Relaxed point defects in InAlSi2Se6 (I4/mcm)

Each is one defect in a periodic cell, named by the atoms that it adds and removes. Nearby atoms may have rearranged, and its site needn't be the most stable one. Unless it was free, the lattice is the bulk crystal's, which may come from another functional.

One interstitial H atom (Al6HIn6Se36Si12, charge +1), loosely relaxed in r2SCAN+rVV10:
61
Lattice="3.9909 -3.9909 -8.9692 -3.9909 3.9909 -8.9692 15.9634 7.9817 0" pbc="T T T"
Si 7.993 3.963 -16.457
Se 5.321 1.28 -14.977
Se 9.26 2.705 -15.021
Se 6.738 5.245 -15.031
Se 10.697 6.665 -15.019
In 11.994 3.974 -13.457
In 4.089 4.067 -13.478
In 15.894 7.878 -13.46
Al 4.03 -0.009 -13.444
Al 8 3.984 -13.445
Al 11.962 7.931 -13.439
Se 2.688 1.229 -11.873
Se 6.708 2.695 -11.883
Se 17.225 5.228 -11.857
Se 13.252 6.682 -11.866
Se 10.709 9.2 -11.853
Se 5.251 -1.303 -11.819
Se -1.197 2.723 -11.83
Se 9.253 5.233 -11.845
Si 3.847 -0.132 -10.517
Si 15.952 3.944 -10.429
Si 0.079 4.017 -10.441
Si 7.978 3.955 -10.436
Si 12.002 7.955 -10.429
Se 2.673 -1.303 -8.95
Se 5.108 1.233 -8.958
Se 13.224 1.197 -8.963
H 4.058 2.261 -8.958
Se 9.184 2.693 -8.964
Se 17.188 2.713 -8.957
Se 6.704 5.153 -8.965
Se 14.713 5.172 -8.957
Se 2.765 6.724 -8.965
Se 10.779 6.716 -8.952
Se 13.241 9.196 -8.964
Se 1.322 2.797 -8.949
Se -1.135 5.249 -8.947
Si 15.951 3.943 -7.487
Si 0.077 4.013 -7.455
Si 7.977 3.955 -7.494
Si 12.01 7.963 -7.486
Si 3.84 -0.124 -7.386
Se 5.246 -1.295 -6.084
Se -1.199 2.718 -6.068
Se 9.254 5.234 -6.086
Se 10.727 9.219 -6.062
Se 2.678 1.229 -6.026
Se 6.709 2.698 -6.041
Se 17.219 5.22 -6.049
Se 13.269 6.699 -6.05
Al 4.029 -0.004 -4.456
Al 8.003 3.987 -4.483
In 11.988 3.979 -4.493
Al 11.974 7.944 -4.476
In 4.088 4.069 -4.435
In 15.9 7.866 -4.423
Se 5.319 1.283 -2.922
Se 9.265 2.711 -2.908
Se 6.744 5.252 -2.897
Se 10.704 6.674 -2.905
Si 7.995 3.965 -1.471

One interstitial H atom (Al6HIn6Se36Si12, charge -1), loosely relaxed in r2SCAN+rVV10:
61
Lattice="3.9909 -3.9909 -8.9692 -3.9909 3.9909 -8.9692 15.9634 7.9817 0" pbc="T T T"
Si 7.987 3.995 -16.434
Se 5.296 1.303 -15.022
Se 9.234 2.717 -15.012
Se 6.711 5.243 -15.011
Se 10.562 6.574 -15.004
In 0.165 0.309 -13.663
In 12.014 4.019 -13.474
Al 11.89 7.903 -13.501
Al 4.025 0.033 -13.446
In 4.019 4.024 -13.392
Al 7.976 3.984 -13.422
Se 5.249 -1.258 -11.868
Se 2.733 1.258 -11.87
Se -1.174 2.812 -11.941
Se 17.175 5.205 -11.852
Se 9.255 5.265 -11.861
Se 13.224 6.708 -11.924
Se 10.695 9.236 -11.923
Se 6.724 2.729 -11.818
Si 15.872 3.902 -10.503
Si 11.94 7.952 -10.503
Si 3.939 -0.052 -10.391
Si 0.059 4.047 -10.447
Si 7.997 4.003 -10.417
Se 2.645 -1.344 -9.05
Se 17.002 2.569 -9.028
Se 1.276 2.795 -8.971
Se 14.537 5.03 -9.028
Se -1.194 5.263 -8.971
Se 10.724 6.733 -8.992
Se 2.777 6.768 -8.963
Se 13.186 9.197 -9.042
Se 13.216 1.239 -8.938
Se 9.237 2.776 -8.942
Se 6.768 5.242 -8.943
Se 5.067 1.074 -8.821
Si 15.777 3.807 -7.549
Si 0.045 4.033 -7.499
Si 8.004 4.011 -7.471
Si 11.97 7.981 -7.532
Si 3.71 -0.285 -7.282
H 2.873 -1.122 -6.377
Se 17.066 5.098 -6.201
Se -1.232 2.755 -6.079
Se 9.281 5.293 -6.062
Se 13.275 6.754 -6.117
Se 10.741 9.284 -6.118
Se 5.567 -1.089 -5.982
Se 2.904 1.569 -5.983
Se 6.75 2.755 -6.028
In 0.309 0.163 -4.688
Al 4.135 0.139 -4.507
Al 8.024 4.032 -4.465
In 11.996 4.039 -4.508
Al 11.984 7.996 -4.539
In 4.028 4.013 -4.42
Se 10.656 6.666 -3.042
Se 9.295 2.775 -2.883
Se 6.767 5.303 -2.883
Se 5.353 1.36 -2.839
Si 8.008 4.016 -1.465

One interstitial H atom (Al6HIn6Se36Si12, atomic moments summing to 0.6 μB), loosely relaxed in r2SCAN+rVV10:
61
Lattice="3.9909 -3.9909 -8.9692 -3.9909 3.9909 -8.9692 15.9634 7.9817 0" pbc="T T T"
Si 8.008 3.97 -16.401
Se 5.267 1.213 -15.096
Se 9.252 2.691 -14.973
Se 6.722 5.215 -14.977
Se 10.722 6.687 -15.024
Al 3.976 -0.092 -13.564
In 15.988 7.928 -13.506
In 4.011 3.938 -13.42
Al 7.971 3.94 -13.392
In 11.981 3.982 -13.415
Al 11.988 7.96 -13.45
Se 2.636 1.175 -12.061
Se -1.223 2.657 -11.917
Se 17.22 5.245 -11.883
Se 13.253 6.688 -11.872
Se 10.697 9.191 -11.862
Se 10.768 1.291 -11.794
Se 6.695 2.653 -11.824
Se 9.221 5.202 -11.796
Se 5.338 6.741 -11.793
Si 4.059 0.005 -10.624
Si 0.024 3.943 -10.494
Si 7.954 3.921 -10.377
Si 15.969 3.975 -10.436
Si 11.96 7.919 -10.444
Se 2.824 -1.175 -9.028
Se 1.242 2.689 -9.023
Se 17.221 2.758 -8.966
Se -1.228 5.164 -9.029
Se 14.74 5.208 -8.96
Se 10.737 6.676 -8.967
Se 13.182 9.162 -8.969
Se 13.245 1.232 -8.881
H 4.064 2.429 -8.91
Se 9.164 2.675 -8.892
Se 6.702 5.133 -8.895
Se 2.801 6.74 -8.937
Se 5.221 1.572 -8.64
Si 0.011 3.939 -7.55
Si 3.936 0.023 -7.46
Si 15.976 3.974 -7.488
Si 11.957 7.922 -7.488
Si 7.973 3.944 -7.407
Se -1.272 2.637 -6.175
Se 5.301 -1.214 -6.132
Se 17.238 5.246 -6.061
Se 13.229 6.674 -6.057
Se 10.686 9.185 -6.067
Se 2.65 1.219 -6.022
Se 9.272 5.257 -6.044
Se 6.767 2.717 -5.89
Al 4.017 -0.023 -4.504
In 12 3.966 -4.471
Al 11.965 7.945 -4.478
In 15.939 7.935 -4.458
In 3.972 3.941 -4.434
Al 8.062 4.023 -4.389
Se 1.237 2.558 -3.079
Se 5.289 1.241 -2.922
Se 10.711 6.68 -2.885
Si 8.041 4.005 -1.415
